Relaxed point defects in YInS3 (P212121)

Each is one defect in a periodic cell, named by the atoms that it adds and removes. Nearby atoms may have rearranged, and its site needn't be the most stable one. Unless it was free, the lattice is the bulk crystal's, which may come from another functional.

One S vacancy (In12S35Y12, charge +2), loosely relaxed in r2SCAN:
59
Lattice="6.515 7.0618 0 6.515 0 9.6183 6.515 -7.0618 -9.6183" pbc="T T T"
Y 7.97 -6.383 -7.427
S 9.166 -3.901 -7.233
Y 11.673 -2.833 -7.085
S 10.386 -0.374 -7.137
S 6.22 -4.875 -5.715
S 13.675 -1.147 -5.396
In 8.299 -3.743 -4.812
In 11.498 0.064 -4.759
S 4.017 -2.41 -4.38
S 10.259 -2.229 -4.107
S 9.535 -5.711 -3.945
S 9.451 1.351 -3.948
S 7.107 -2.999 -2.634
Y 14.914 -0.713 -2.613
S 5.946 0.399 -2.454
S 7.13 3.923 -2.465
S 13.667 -3.103 -2.427
Y 8.53 -0.651 -2.332
S 12.42 0.389 -2.298
Y 11.153 2.835 -2.255
Y 11.221 -4.206 -2.22
S 3.56 -2.121 -0.926
S 16.563 -2.116 -0.79
S 10.192 -2.234 -0.617
S 15.607 1.207 -0.613
S 2.629 1.196 -0.54
S 9.19 1.22 -0.509
In 8.002 -3.488 -0.246
In 14.559 -3.465 0.007
In 4.829 -0.039 -0.001
In 17.856 -0.039 0.038
In 8.121 3.582 -0.026
In 11.403 0.022 0.139
S 12.393 -4.766 0.55
S 12.371 2.418 0.486
S 5.913 2.337 0.572
S 6.856 -1.344 0.732
S 6.841 5.678 0.819
S 13.313 -1.428 1.168
Y 14.545 0.841 1.951
Y 7.861 0.741 2.214
S 8.857 -3.761 2.316
S 9.211 3.135 2.341
Y 11.327 -2.978 2.406
S 3.945 -0.443 2.456
S 10.373 -0.394 2.49
Y 11.769 4.193 2.605
S 12.811 1.883 3.885
S 6.195 2.21 4.021
S 7.169 -1.206 4.206
In 8.246 3.57 4.704
In 4.996 -0.031 4.832
In 11.248 0.097 4.877
In 14.682 3.444 4.852
S 10.47 4.659 5.397
S 9.368 1.435 5.734
Y 8.317 -0.658 7.087
S 5.857 0.383 7.276
Y 11.133 2.819 7.468

One S vacancy (In12S35Y12, charge -2), relaxed in r2SCAN:
59
Lattice="6.515 7.0618 0 6.515 0 9.6183 6.515 -7.0618 -9.6183" pbc="T T T"
Y 7.896 -6.273 -7.599
Y 11.796 -2.763 -7.302
S 10.297 -0.462 -7.18
S 9.355 -4.008 -7.129
S 6.875 -1.389 -5.858
S 6.168 -4.882 -5.804
S 13.584 -1.188 -5.688
In 8.198 -3.511 -4.869
In 11.465 0.03 -4.835
S 3.721 -2.383 -4.037
S 9.485 -5.611 -3.877
S 10.221 -2.159 -3.936
S 9.391 1.274 -3.909
Y 15.024 -0.74 -2.58
S 7.093 -3.07 -2.525
S 13.799 -3.099 -2.499
S 12.51 0.378 -2.479
S 7.072 3.904 -2.45
S 5.931 0.388 -2.45
Y 11.399 -4.121 -2.304
Y 8.482 -0.698 -2.194
Y 11.156 2.733 -2.212
S 3.646 -2.24 -0.734
S 16.72 -2.165 -0.709
S 2.744 1.241 -0.574
S 10.225 -2.369 -0.527
S 15.428 0.977 -0.455
S 9.424 1.168 -0.477
In 8.085 -3.635 -0.156
In 8.158 3.436 -0.079
In 4.835 -0.036 -0.023
In 17.817 0.068 0.036
In 11.789 -0.162 0.169
S 12.491 -4.749 0.426
S 12.403 2.517 0.534
S 6.953 5.766 0.528
S 6.967 -1.239 0.62
S 5.983 2.308 0.559
In 14.536 -2.541 0.721
Y 14.233 0.658 2.112
Y 11.459 -2.898 2.247
Y 7.889 0.704 2.299
S 3.879 -0.386 2.442
S 15.551 3.019 2.411
S 9.176 3.14 2.382
Y 11.718 4.296 2.496
S 10.214 -0.501 2.598
S 12.614 2.113 3.933
S 6.127 2.262 3.979
S 7.012 -1.252 4.098
In 8.179 3.563 4.742
In 11.374 -0.095 4.838
In 4.917 0.068 4.796
In 14.649 3.4 4.849
S 10.348 4.739 5.452
S 9.359 1.316 5.651
S 5.864 0.403 7.193
Y 8.38 -0.712 7.256
Y 11.016 2.773 7.408

One S vacancy (In12S35Y12, charge +1, atomic moments summing to 0.6 μB), loosely relaxed in r2SCAN:
59
Lattice="6.515 7.0618 0 6.515 0 9.6183 6.515 -7.0618 -9.6183" pbc="T T T"
Y 7.929 -6.366 -7.383
S 9.203 -3.952 -7.325
S 10.351 -0.419 -7.155
Y 11.674 -2.843 -7.091
S 6.178 -4.956 -5.65
S 13.667 -1.187 -5.408
In 8.146 -3.402 -4.976
In 11.479 0.021 -4.744
S 3.987 -2.41 -4.313
S 9.43 -5.595 -4.05
S 10.346 -2.24 -4.13
S 9.454 1.353 -3.934
Y 14.921 -0.654 -2.67
S 7.137 -3.026 -2.514
S 7.12 3.917 -2.459
S 13.656 -3.09 -2.437
Y 8.542 -0.681 -2.368
S 5.962 0.393 -2.433
Y 11.157 -4.202 -2.265
S 12.428 0.378 -2.275
Y 11.2 2.826 -2.235
S 3.556 -2.136 -0.908
S 16.566 -2.097 -0.862
S 10.189 -2.213 -0.662
S 2.643 1.187 -0.601
S 15.63 1.223 -0.63
S 9.191 1.193 -0.507
In 8.02 -3.457 -0.154
In 14.583 -3.468 -0.027
In 4.82 -0.042 0.014
In 17.846 -0.031 0.041
In 8.108 3.56 -0.033
In 11.407 -0.007 0.143
S 12.378 2.394 0.546
S 12.418 -4.769 0.585
S 5.907 2.334 0.568
S 6.832 -1.343 0.809
S 6.839 5.689 0.811
S 13.337 -1.431 1.128
Y 14.537 0.835 1.961
S 8.977 -3.799 2.328
Y 7.899 0.711 2.26
S 9.188 3.13 2.346
Y 11.464 -2.986 2.515
S 3.905 -0.445 2.451
S 10.41 -0.421 2.517
Y 11.722 4.198 2.638
S 12.824 1.911 3.901
S 6.201 2.18 4.002
S 7.138 -1.209 4.236
In 8.225 3.555 4.738
In 4.917 0.031 4.832
In 14.692 3.452 4.847
In 11.336 0.048 4.89
S 10.463 4.661 5.37
S 9.399 1.398 5.674
Y 8.313 -0.672 7.061
S 5.841 0.409 7.258
Y 11.123 2.808 7.444

One S vacancy (In12S35Y12, charge -1, atomic moments summing to 0.7 μB), relaxed in r2SCAN:
59
Lattice="6.515 7.0618 0 6.515 0 9.6183 6.515 -7.0618 -9.6183" pbc="T T T"
Y 7.895 -6.274 -7.576
Y 11.774 -2.763 -7.28
S 9.277 -3.941 -7.186
S 10.31 -0.437 -7.18
S 6.905 -1.386 -5.835
S 6.166 -4.904 -5.735
S 13.588 -1.186 -5.651
In 8.205 -3.512 -4.867
In 11.453 0.004 -4.824
S 3.743 -2.375 -4.085
S 9.491 -5.61 -3.899
S 10.23 -2.171 -3.946
S 9.388 1.274 -3.925
Y 15.041 -0.736 -2.591
S 7.099 -3.085 -2.512
S 13.811 -3.103 -2.49
S 5.932 0.397 -2.443
S 12.501 0.355 -2.418
S 7.055 3.923 -2.435
Y 11.411 -4.129 -2.319
Y 8.464 -0.706 -2.22
Y 11.149 2.736 -2.243
S 16.667 -2.164 -0.693
S 10.176 4.797 -0.738
S 2.748 1.226 -0.583
S 10.257 -2.366 -0.535
S 9.38 1.166 -0.496
S 15.46 0.997 -0.449
In 8.088 -3.638 -0.158
In 8.14 3.462 -0.075
In 4.838 -0.044 -0.023
In 17.828 0.067 0.033
In 11.68 -0.145 0.09
S 12.516 -4.723 0.464
S 6.962 -1.288 0.623
S 5.986 2.298 0.577
S 12.421 2.411 0.561
S 6.931 5.762 0.565
In 14.45 -2.516 0.651
Y 14.273 0.702 2.17
Y 11.453 -2.95 2.328
Y 7.908 0.7 2.274
S 3.879 -0.384 2.436
S 9.173 3.137 2.373
S 15.526 3.064 2.418
S 10.347 -0.456 2.503
Y 11.707 4.282 2.488
S 12.623 2.128 3.957
S 6.13 2.26 3.983
S 7.034 -1.249 4.079
In 8.185 3.562 4.74
In 11.41 -0.083 4.845
In 4.934 0.063 4.788
In 14.631 3.426 4.879
S 10.357 4.741 5.446
S 9.362 1.293 5.609
Y 8.395 -0.709 7.247
S 5.864 0.392 7.205
Y 10.989 2.772 7.402

One Y vacancy (In12S36Y11, charge -3), loosely relaxed in r2SCAN:
59
Lattice="6.515 7.0618 0 6.515 0 9.6183 6.515 -7.0618 -9.6183" pbc="T T T"
S 9.154 -4.051 -7.279
Y 11.566 -2.88 -7.135
S 10.441 -0.385 -7.141
S 7.147 -1.208 -5.436
S 5.92 -4.656 -5.197
S 13.784 -1.123 -5.248
In 8.255 -3.708 -4.966
In 11.573 -0.039 -4.829
S 10.394 -2.373 -4.224
S 3.777 -2.22 -4.213
S 9.447 1.346 -4.05
S 9.497 -5.678 -3.841
Y 8.394 -0.689 -2.604
S 7.228 -3.135 -2.459
Y 14.89 -0.761 -2.521
Y 11.278 2.852 -2.469
S 7.109 3.943 -2.486
S 13.697 -3.213 -2.395
S 5.897 0.401 -2.39
S 12.384 0.362 -2.317
Y 11.181 -4.207 -2.161
S 3.617 -2.172 -0.897
S 10.068 -2.105 -0.833
S 2.734 1.228 -0.805
S 16.594 -2.198 -0.74
S 9.115 1.203 -0.615
S 15.675 1.123 -0.511
In 8.102 -3.539 -0.061
In 8.077 3.627 -0.06
In 11.325 0.033 0.05
In 14.568 -3.689 0.078
In 18.027 -0.048 0.086
In 4.697 -0.021 0.193
S 12.245 -4.62 0.544
S 5.906 2.273 0.585
S 12.407 2.364 0.571
S 6.826 -1.372 0.783
S 13.346 -1.368 0.82
S 6.876 5.625 0.962
Y 7.872 0.714 2.203
Y 14.468 0.674 2.218
S 9.164 3.113 2.316
S 9.148 -3.902 2.353
S 10.39 -0.4 2.436
S 3.82 -0.487 2.503
Y 11.664 4.27 2.533
Y 11.657 -2.806 2.58
S 12.731 2.148 3.923
S 6.181 2.166 3.962
S 7.118 -1.189 4.187
In 8.162 3.597 4.721
In 4.884 0.019 4.784
In 11.51 0.059 4.845
In 14.695 3.497 4.78
S 10.404 4.7 5.439
S 9.426 1.398 5.496
Y 8.421 -0.681 6.969
S 5.901 0.387 7.258
Y 11.092 2.804 7.38

One Y vacancy (In12S36Y11, charge -2, atomic moments summing to 0.7 μB), relaxed in r2SCAN:
59
Lattice="6.515 7.0618 0 6.515 0 9.6183 6.515 -7.0618 -9.6183" pbc="T T T"
S 9.09 -4.149 -7.198
Y 11.461 -2.931 -7.22
S 10.35 -0.393 -7.172
S 13.478 -1.385 -5.865
S 7.107 -1.206 -5.483
S 5.882 -4.661 -5.234
In 8.219 -3.769 -4.88
In 11.529 -0.024 -4.901
S 10.332 -2.361 -4.245
S 3.763 -2.212 -4.188
S 9.4 1.334 -4.115
S 9.413 -5.788 -3.808
Y 8.377 -0.685 -2.638
S 13.682 -3.132 -2.456
Y 11.234 2.809 -2.497
S 7.193 -3.131 -2.45
S 12.465 0.331 -2.445
S 5.879 0.399 -2.39
S 7.115 3.97 -2.394
Y 11.186 -4.225 -2.246
Y 15.01 -0.778 -2.148
S 3.659 -2.183 -0.861
S 10.098 -2.098 -0.899
S 2.758 1.239 -0.812
S 9.226 1.227 -0.714
S 16.743 -2.312 -0.501
S 15.754 1.213 -0.448
In 8.14 -3.468 -0.039
In 11.367 -0.001 -0.028
In 8.176 3.556 -0.016
In 14.621 -3.733 0.13
In 4.717 -0.006 0.192
In 18.066 0.089 0.206
S 12.254 -4.517 0.494
S 6.004 2.234 0.622
S 12.495 2.32 0.573
S 6.894 -1.31 0.735
S 13.447 -1.312 0.688
S 6.938 5.663 1.014
Y 14.397 0.752 2.236
Y 7.881 0.71 2.31
S 9.154 -3.868 2.376
S 10.421 -0.367 2.405
S 9.224 3.079 2.354
Y 11.736 4.282 2.421
S 3.812 -0.525 2.494
Y 11.693 -2.756 2.572
S 6.128 2.151 4.012
S 12.661 2.252 3.993
S 7.065 -1.209 4.212
In 8.153 3.595 4.73
In 4.839 0.014 4.774
In 11.507 0.063 4.825
In 14.689 3.526 4.809
S 9.405 1.368 5.464
S 10.219 4.831 5.636
Y 8.418 -0.675 7.001
S 5.89 0.352 7.339
Y 11.109 2.811 7.347

One In vacancy (In11S36Y12, charge -3), relaxed in r2SCAN:
59
Lattice="6.515 7.0618 0 6.515 0 9.6183 6.515 -7.0618 -9.6183" pbc="T T T"
Y 7.863 -6.368 -7.352
S 9.136 -3.944 -7.277
S 10.348 -0.38 -7.14
Y 11.628 -2.788 -7.043
S 6.144 -4.883 -5.674
S 13.586 -1.206 -5.46
S 7.174 -1.083 -5.518
In 8.144 -3.431 -4.916
In 11.383 0.04 -4.75
S 10.398 -2.359 -4.194
S 3.903 -2.298 -4.108
S 9.441 -5.722 -4.045
S 9.489 1.367 -3.702
S 7.348 -3.246 -2.532
S 13.572 -3.122 -2.487
Y 14.962 -0.706 -2.527
S 7.126 3.946 -2.481
S 5.877 0.393 -2.353
S 12.47 0.397 -2.408
Y 8.363 -0.811 -2.263
Y 11.416 2.905 -2.172
Y 10.92 -4.199 -2.102
S 3.587 -2.18 -0.76
S 16.604 -2.232 -0.778
S 10.125 -2.123 -0.6
S 2.62 1.141 -0.571
S 15.71 1.168 -0.604
S 9.042 1.151 -0.423
In 14.54 -3.548 -0.113
In 8.088 3.513 -0.051
In 11.368 -0.017 -0.019
In 17.81 -0.035 0.013
In 4.843 0.041 0.145
S 12.433 2.277 0.458
S 5.799 2.449 0.531
S 12.401 -4.751 0.591
S 6.843 -1.335 0.633
S 13.394 -1.392 0.772
S 6.806 5.701 0.791
Y 14.365 0.859 2.017
Y 7.932 0.623 2.174
Y 11.771 4.2 2.322
S 9.145 -3.913 2.446
S 9.168 3.132 2.363
Y 11.562 -2.824 2.461
S 3.835 -0.456 2.493
S 10.43 -0.364 2.51
S 6.221 2.121 3.872
S 12.702 2.207 3.938
S 7.114 -1.247 4.128
In 11.521 0.024 4.835
In 14.824 3.396 4.795
In 8.184 3.502 4.759
In 4.977 0.008 4.859
S 10.322 4.741 5.498
S 9.455 1.371 5.647
Y 8.426 -0.721 7.051
S 5.924 0.445 7.241
Y 11.157 2.817 7.384

One In vacancy (In11S36Y12, charge -2, atomic moments summing to 0.7 μB), relaxed in r2SCAN:
59
Lattice="6.515 7.0618 0 6.515 0 9.6183 6.515 -7.0618 -9.6183" pbc="T T T"
Y 7.871 -6.38 -7.283
S 9.19 -3.987 -7.229
Y 11.661 -2.768 -7.205
S 10.351 -0.38 -7.151
S 6.98 -1.301 -5.904
S 6.079 -4.896 -5.662
S 13.506 -1.263 -5.507
In 8.138 -3.508 -4.89
In 11.364 0.01 -4.741
S 3.806 -2.261 -4.065
S 9.418 -5.734 -4.034
S 10.223 -2.259 -3.97
S 9.392 1.273 -3.763
S 7.154 -3.138 -2.616
S 5.931 0.388 -2.469
S 7.12 3.971 -2.451
S 13.608 -3.09 -2.391
Y 14.999 -0.694 -2.443
S 12.464 0.353 -2.372
Y 11.284 2.822 -2.226
Y 11.011 -4.196 -2.123
Y 8.424 -0.886 -2.042
S 16.69 -2.275 -0.669
S 3.675 -2.207 -0.716
S 2.723 1.171 -0.6
S 15.751 1.217 -0.589
S 9.143 1.231 -0.457
S 10.259 -2.219 -0.421
In 14.617 -3.587 -0.046
In 17.844 -0.024 -0.024
In 8.141 3.57 0.001
In 4.9 0.01 0.066
In 11.37 0.028 0.072
S 12.516 2.279 0.411
S 6.953 -1.296 0.538
S 5.916 2.386 0.536
S 12.495 -4.814 0.617
S 6.891 5.758 0.716
S 13.463 -1.387 0.894
Y 14.429 0.958 1.987
Y 7.864 0.702 2.181
Y 11.837 4.215 2.224
Y 11.438 -2.884 2.331
S 9.205 3.139 2.39
S 8.999 -3.799 2.475
S 3.868 -0.455 2.451
S 10.348 -0.371 2.492
S 6.166 2.228 3.924
S 12.666 2.199 3.915
S 7.022 -1.261 4.029
In 4.964 0.011 4.807
In 11.46 0.037 4.77
In 8.191 3.531 4.769
In 14.759 3.393 4.87
S 9.409 1.365 5.637
S 10.259 4.794 5.587
Y 8.452 -0.711 7.121
S 5.926 0.447 7.205
Y 11.156 2.796 7.348

One interstitial S atom (In12S37Y12, charge -2), relaxed in r2SCAN:
61
Lattice="6.515 7.0618 0 6.515 0 9.6183 6.515 -7.0618 -9.6183" pbc="T T T"
S 9.525 -1.946 -8.299
Y 7.459 -6.363 -7.218
Y 11.523 -2.875 -6.866
S 11.127 -0.043 -6.945
S 9.277 -4.524 -6.839
S 7.196 -1.323 -5.532
S 6.062 -4.701 -5.345
S 13.795 -1.095 -5.097
In 8.264 -3.692 -4.734
In 11.464 -0.002 -4.539
S 3.805 -2.235 -4.281
S 10.417 -2.365 -4.102
S 9.327 1.366 -4.007
S 9.503 -5.785 -3.647
Y 8.446 -0.725 -2.504
S 7.114 3.936 -2.549
S 7.198 -3.138 -2.408
S 13.596 -3.117 -2.436
S 5.933 0.301 -2.438
Y 11.131 3.019 -2.399
Y 14.516 -0.513 -2.255
S 12.101 0.512 -2.224
Y 11.17 -4.253 -2.015
S 3.479 -2.037 -0.914
S 2.697 1.291 -0.803
S 10.083 -2.132 -0.681
S 8.982 1.179 -0.546
S 15.788 1.192 -0.39
In 17.773 -0.552 -0.255
In 14.702 -3.5 -0.119
In 8.034 3.559 -0.114
In 8.071 -3.487 0.061
In 4.673 0.07 0.199
In 11.192 0.291 0.317
S 12.174 2.639 0.306
S 13.232 -1.043 0.632
S 5.769 2.394 0.581
S 12.557 -4.609 0.663
S 6.767 -1.281 0.775
S 6.769 5.572 0.873
Y 14.952 0.401 2.27
Y 7.789 0.756 2.258
S 9.056 3.151 2.263
S 9.223 -3.946 2.351
Y 11.608 4.234 2.443
Y 11.74 -2.735 2.487
S 3.691 -0.505 2.473
S 10.262 -0.421 2.532
S 12.864 2.001 3.587
S 6.198 2.118 4.085
S 7.119 -1.179 4.17
In 11.627 0.072 4.748
In 14.655 3.495 4.661
In 8.246 3.575 4.771
In 4.823 -0.126 4.897
S 10.687 4.4 4.993
S 9.492 1.355 5.455
Y 8.429 -0.679 6.872
Y 11.198 2.671 7.215
S 5.977 0.412 7.285
S 10.045 4.951 7.885

One interstitial S atom (In12S37Y12, charge -1, atomic moments summing to 0.7 μB), relaxed in r2SCAN:
61
Lattice="6.515 7.0618 0 6.515 0 9.6183 6.515 -7.0618 -9.6183" pbc="T T T"
S 9.205 -2.345 -7.935
Y 7.517 -6.393 -7.297
S 11.031 -0.095 -7.109
Y 11.619 -2.846 -6.934
S 9.381 -4.544 -6.746
S 6.094 -4.75 -5.474
S 7.111 -1.332 -5.51
S 13.729 -1.131 -5.222
In 8.208 -3.651 -4.689
In 11.475 0.054 -4.63
S 3.808 -2.267 -4.276
S 10.385 -2.31 -4.137
S 9.346 1.34 -4.028
S 9.493 -5.765 -3.694
S 13.631 -3.094 -2.515
Y 8.443 -0.721 -2.486
S 7.115 3.938 -2.549
S 7.159 -3.119 -2.399
S 5.924 0.352 -2.391
Y 11.109 2.995 -2.357
Y 14.579 -0.54 -2.334
S 12.168 0.514 -2.276
Y 11.154 -4.183 -2.118
S 16.621 -2.023 -1.352
S 3.493 -2.044 -0.907
S 10.083 -2.152 -0.676
S 2.665 1.248 -0.712
S 9.011 1.176 -0.556
S 15.742 1.162 -0.414
In 14.648 -3.524 -0.234
In 17.955 -0.211 -0.234
In 8.05 3.545 -0.137
In 8.075 -3.527 0.065
In 4.737 0.039 0.153
In 11.229 0.296 0.285
S 12.177 2.644 0.348
S 12.524 -4.65 0.601
S 13.225 -1.098 0.591
S 5.792 2.393 0.57
S 6.784 -1.315 0.805
S 6.813 5.576 0.819
Y 7.809 0.74 2.244
Y 14.856 0.348 2.277
S 9.085 3.149 2.262
S 9.206 -3.992 2.352
Y 11.684 -2.742 2.444
S 3.713 -0.471 2.473
S 10.281 -0.401 2.521
Y 11.618 4.24 2.525
S 12.842 1.999 3.641
S 6.214 2.135 4.054
S 7.127 -1.177 4.179
In 14.662 3.482 4.667
In 8.273 3.556 4.717
In 11.584 0.071 4.798
In 4.849 -0.075 4.86
S 10.63 4.485 5.128
S 9.507 1.387 5.53
Y 8.445 -0.693 6.882
S 6.012 0.495 7.208
Y 11.18 2.746 7.314

One interstitial S atom (In12S37Y12, charge -3, atomic moments summing to 0.7 μB), relaxed in r2SCAN:
61
Lattice="6.515 7.0618 0 6.515 0 9.6183 6.515 -7.0618 -9.6183" pbc="T T T"
S 9.46 -1.968 -8.241
Y 7.464 -6.39 -7.234
Y 11.502 -2.885 -6.885
S 11.133 -0.065 -6.943
S 9.305 -4.592 -6.81
S 7.189 -1.318 -5.544
S 6.067 -4.71 -5.372
S 13.816 -1.089 -5.083
In 8.259 -3.697 -4.746
In 11.461 -0.018 -4.538
S 3.812 -2.231 -4.295
S 10.408 -2.387 -4.082
S 9.329 1.371 -3.99
S 9.502 -5.781 -3.625
Y 8.434 -0.73 -2.515
S 7.131 3.928 -2.548
S 7.146 -3.101 -2.444
S 13.59 -3.115 -2.438
S 5.931 0.324 -2.443
Y 11.114 3.028 -2.406
Y 14.521 -0.517 -2.235
S 12.103 0.529 -2.23
Y 11.164 -4.273 -1.977
S 3.466 -2.02 -0.942
S 2.683 1.289 -0.793
S 10.057 -2.126 -0.68
S 8.956 1.163 -0.544
S 15.679 1.269 -0.401
In 17.848 -0.445 -0.207
In 14.706 -3.487 -0.124
In 8.07 3.553 -0.087
In 8.024 -3.514 0.024
In 4.666 0.059 0.193
In 11.178 0.3 0.303
S 12.101 2.668 0.298
S 13.213 -1.027 0.62
S 5.784 2.359 0.581
S 12.57 -4.598 0.668
S 6.76 -1.295 0.759
S 6.824 5.483 0.937
Y 14.956 0.4 2.243
Y 7.791 0.743 2.236
S 9.122 3.092 2.29
S 9.221 -3.934 2.355
Y 11.733 -2.742 2.483
S 3.698 -0.536 2.471
S 10.272 -0.421 2.528
Y 11.636 4.229 2.471
S 12.873 1.992 3.573
S 6.216 2.123 4.044
S 7.127 -1.197 4.136
In 11.628 0.083 4.75
In 14.664 3.484 4.66
In 8.257 3.58 4.761
In 4.835 -0.098 4.886
S 10.697 4.42 5.025
S 9.508 1.376 5.473
Y 8.428 -0.676 6.841
S 6.025 0.437 7.189
Y 11.194 2.708 7.248
S 10.063 4.977 7.959

One interstitial Y atom (In12S36Y13, charge +3), loosely relaxed in r2SCAN:
61
Lattice="6.515 7.0618 0 6.515 0 9.6183 6.515 -7.0618 -9.6183" pbc="T T T"
Y 7.979 -6.419 -7.286
S 10.25 -0.516 -7.277
Y 11.893 -2.858 -6.929
S 9.609 -4.32 -6.795
S 7.022 -1.422 -5.845
S 6.075 -4.847 -5.687
S 13.562 -1.161 -5.45
In 11.427 0.094 -4.786
In 8.116 -3.664 -4.688
S 3.872 -2.274 -4.264
S 10.194 -2.207 -4.082
S 9.315 1.314 -4.089
S 9.348 -5.816 -3.877
S 13.326 -2.918 -2.747
S 7.084 -3.031 -2.44
Y 8.539 -0.685 -2.374
S 5.992 0.392 -2.412
S 12.31 0.492 -2.405
Y 11.069 2.859 -2.383
S 7.263 3.959 -2.411
Y 10.931 -4.178 -2.348
Y 14.803 -0.675 -2.242
In 14.423 -4.406 -1.261
S 3.683 -2.193 -0.808
S 16.312 -2.539 -0.677
S 9.113 1.299 -0.603
S 10.24 -2.228 -0.534
S 15.835 1.305 -0.535
S 2.619 0.797 -0.369
In 8.075 -3.475 -0.087
In 5.002 -0.056 -0.01
In 11.214 0.24 0.09
In 18.003 0.224 0.129
In 8.151 3.671 0.055
S 13.359 -0.927 0.344
S 5.956 2.354 0.603
S 12.44 2.455 0.66
S 12.895 -4.524 0.785
S 6.972 -1.326 0.822
S 6.762 5.701 0.842
Y 14.943 -2.453 1.597
Y 7.845 0.774 2.281
Y 14.191 0.901 2.268
S 9.021 -3.886 2.406
Y 11.402 -2.745 2.385
S 9.202 3.181 2.398
S 3.972 -0.431 2.477
S 10.383 -0.247 2.516
Y 11.752 4.306 2.582
S 6.287 2.129 4.106
S 12.586 2.228 4.139
S 7.147 -1.149 4.284
In 8.316 3.626 4.749
In 14.683 3.544 4.803
In 4.908 0.025 4.864
In 11.444 0.046 4.889
S 10.337 4.871 5.677
S 9.461 1.542 5.877
Y 8.498 -0.754 7.02
S 5.991 0.572 7.383
Y 11.378 2.901 7.409

One interstitial Y atom (In12S36Y13, charge +4, atomic moments summing to 0.7 μB), loosely relaxed in r2SCAN:
61
Lattice="6.515 7.0618 0 6.515 0 9.6183 6.515 -7.0618 -9.6183" pbc="T T T"
Y 8.018 -6.442 -7.252
S 10.201 -0.501 -7.301
Y 11.862 -2.855 -6.954
S 9.584 -4.289 -6.789
S 6.973 -1.443 -5.905
S 6.076 -4.905 -5.687
S 13.542 -1.194 -5.454
In 11.38 0.061 -4.806
In 8.074 -3.607 -4.702
S 3.882 -2.318 -4.259
S 10.16 -2.167 -4.094
S 9.343 -5.794 -3.971
S 9.314 1.313 -4.049
S 13.35 -2.885 -2.73
S 12.4 0.501 -2.453
Y 10.964 -4.157 -2.443
S 7.079 -3.026 -2.446
S 5.994 0.394 -2.412
S 7.258 3.966 -2.378
Y 8.533 -0.682 -2.326
Y 14.884 -0.674 -2.294
Y 11.074 2.836 -2.316
In 14.403 -4.439 -1.271
S 3.681 -2.181 -0.791
S 16.336 -2.531 -0.666
S 15.906 1.357 -0.657
S 9.149 1.32 -0.608
S 10.277 -2.246 -0.537
S 2.637 0.811 -0.344
In 8.096 -3.488 -0.098
In 5.022 -0.065 -0.02
In 17.982 0.208 0.128
In 8.151 3.68 0.088
S 13.416 -0.83 0.227
In 11.177 0.197 0.164
S 5.971 2.351 0.619
S 12.427 2.455 0.62
S 7.01 -1.316 0.798
S 12.925 -4.49 0.855
S 6.766 5.729 0.865
Y 14.882 -2.472 1.542
Y 7.819 0.786 2.307
Y 14.138 0.897 2.277
S 8.954 -3.901 2.411
S 9.226 3.164 2.407
Y 11.323 -2.8 2.461
S 4.014 -0.427 2.482
S 10.358 -0.276 2.543
Y 11.78 4.298 2.555
S 6.256 2.159 4.137
S 12.56 2.217 4.148
S 7.166 -1.155 4.297
In 8.321 3.618 4.745
In 4.946 0.003 4.87
In 11.416 0.036 4.913
In 14.658 3.516 4.85
S 10.342 4.877 5.687
S 9.448 1.543 5.889
Y 8.508 -0.755 7.037
S 6.024 0.592 7.404
Y 11.371 2.897 7.425

One interstitial In atom (In13S36Y12, charge +3), relaxed in r2SCAN:
61
Lattice="6.515 7.0618 0 6.515 0 9.6183 6.515 -7.0618 -9.6183" pbc="T T T"
Y 7.877 -6.418 -7.401
S 10.347 -0.349 -7.245
S 9.401 -4.135 -7.006
Y 11.879 -2.839 -6.842
S 6.167 -4.919 -5.672
S 7.141 -1.218 -5.512
S 13.641 -1.152 -5.413
In 8.13 -3.604 -4.746
In 11.523 0.055 -4.599
S 3.931 -2.315 -4.246
S 10.351 -2.282 -4.23
S 9.423 -5.726 -3.992
S 9.457 1.391 -4.05
S 13.388 -2.977 -2.754
Y 8.465 -0.677 -2.586
Y 14.859 -0.656 -2.527
S 7.247 3.937 -2.482
S 7.135 -3.088 -2.438
Y 10.966 -4.206 -2.317
S 5.947 0.364 -2.346
Y 11.109 2.875 -2.262
S 12.401 0.47 -2.246
In 14.339 -4.199 -0.956
S 16.379 -2.354 -0.83
S 3.611 -2.15 -0.794
S 10.151 -2.119 -0.776
S 9.061 1.235 -0.625
S 15.669 1.172 -0.588
S 2.568 0.886 -0.456
In 8.126 -3.466 -0.055
In 17.916 0.085 -0.045
In 8.077 3.605 -0.033
In 4.953 -0.042 0.054
In 11.185 0.163 0.116
S 5.865 2.371 0.587
S 12.43 2.386 0.642
S 12.519 -4.708 0.667
S 13.268 -1.34 0.707
S 6.712 5.649 0.836
S 6.885 -1.406 0.868
In 15.408 -2.117 1.46
Y 7.888 0.715 2.212
Y 14.22 0.876 2.245
S 9.174 -3.936 2.319
S 9.17 3.155 2.337
S 3.911 -0.385 2.471
S 10.397 -0.34 2.504
Y 11.637 -2.775 2.569
Y 11.668 4.272 2.587
S 6.301 2.089 4.024
S 12.668 2.236 4.102
S 7.193 -1.152 4.243
In 8.341 3.501 4.724
In 14.771 3.566 4.692
In 4.957 0.008 4.844
In 11.493 0.04 4.886
S 10.376 4.806 5.561
S 9.525 1.471 5.786
Y 8.47 -0.747 6.969
S 5.952 0.497 7.271
Y 11.377 2.841 7.391
